Relaxed crystal structures

NaTlSe (Pnma), relaxed in r2SCAN:
{"group": "Pnma", "cell": {"a": 7.744, "b": 4.857, "c": 8.703}, "sites": [["Tl", "4c", 0.0166, 0.25, 0.6844], ["Na", "4c", 0.1424, 0.25, 0.0825], ["Se", "4c", 0.2563, 0.25, 0.4094]]}

KTlSe (P4/nmm), relaxed in r2SCAN:
{"group": "P4/nmm", "origin": 2, "cell": {"a": 5.185, "c": 7.402}, "sites": [["K", "2a", 0.75, 0.25, 0], ["Tl", "2c", 0.25, 0.25, 0.6401], ["Se", "2c", 0.25, 0.25, 0.2673]]}

KTlSe (P21/m), relaxed in r2SCAN:
{"group": "P2_1/m", "cell": {"a": 6.374, "b": 4.648, "c": 7.778, "beta": 114.65}, "sites": [["K", "2e", 0.8084, 0.25, 0.0974], ["Tl", "2e", 0.2988, 0.25, 0.5759], ["Se", "2e", 0.3744, 0.25, 0.229]]}

NaTlSe (P4/nmm), relaxed in r2SCAN:
{"group": "P4/nmm", "origin": 2, "cell": {"a": 4.856, "c": 7.114}, "sites": [["Na", "2a", 0.75, 0.25, 0], ["Tl", "2c", 0.25, 0.25, 0.6453], ["Se", "2c", 0.25, 0.25, 0.2304]]}

CsTlSe (P63mc), relaxed in r2SCAN:
{"group": "P6_3mc", "cell": {"a": 4.654, "c": 13.029}, "sites": [["Cs", "2a", 0, 0, 0], ["Tl", "2b", "1/3", "2/3", 0.2763], ["Se", "2b", "2/3", "1/3", 0.171]]}

CsNaSe (P63/mmc), relaxed in r2SCAN:
{"group": "P6_3/mmc", "cell": {"a": 4.956, "c": 10.094}, "sites": [["Cs", "2a", 0, 0, 0], ["Na", "2c", "1/3", "2/3", 0.25], ["Se", "2d", "1/3", "2/3", 0.75]]}

NaTlSe (F-43m), relaxed in r2SCAN:
{"group": "F-43m", "cell": {"a": 6.941}, "sites": [["Se", "4a", 0, 0, 0], ["Tl", "4b", 0.5, 0.5, 0.5], ["Na", "4c", 0.25, 0.25, 0.25]]}

HfSeS (F-43m), relaxed in r2SCAN:
{"group": "F-43m", "cell": {"a": 10.576}, "sites": [["Hf", "16e", 0.6227, 0.6227, 0.6227], ["S", "16e", 0.3816, 0.3816, 0.3816], ["Se", "16e", 0.8758, 0.8758, 0.8758]]}

HfSeS (P21/m), relaxed in r2SCAN:
{"group": "P2_1/m", "cell": {"a": 6.42, "b": 3.711, "c": 6.379, "beta": 90.93}, "sites": [["Hf", "2e", 0.2546, 0.25, -0.002], ["S", "2e", 0.588, 0.25, 0.2205], ["Se", "2e", 0.9134, 0.25, 0.7525]]}

KTlSe (P213), relaxed in r2SCAN:
{"group": "P2_13", "cell": {"a": 7.566}, "sites": [["Se", "4a", 0.0467, 0.0467, 0.0467], ["K", "4a", 0.2925, 0.2925, 0.2925], ["Tl", "4a", 0.7357, 0.7357, 0.7357]]}

CsAuSe (Cmcm), relaxed in r2SCAN:
{"group": "Cmcm", "cell": {"a": 7.238, "b": 8.701, "c": 7.018}, "sites": [["Au", "4a", 0, 0, 0], ["Se", "4c", 0, 0.1942, 0.25], ["Cs", "4c", 0, 0.6312, 0.25]]}

LiTlSe (P4/nmm), relaxed in r2SCAN:
{"group": "P4/nmm", "origin": 2, "cell": {"a": 4.155, "c": 8.489}, "sites": [["Li", "2a", 0.75, 0.25, 0], ["Tl", "2c", 0.25, 0.25, 0.6556], ["Se", "2c", 0.25, 0.25, 0.1794]]}

LiTlSe (P4/nmm), relaxed in LDA:
{"group": "P4/nmm", "origin": 2, "cell": {"a": 4.081, "c": 7.925}, "sites": [["Li", "2a", 0.75, 0.25, 0], ["Tl", "2c", 0.25, 0.25, 0.6463], ["Se", "2c", 0.25, 0.25, 0.1884]]}
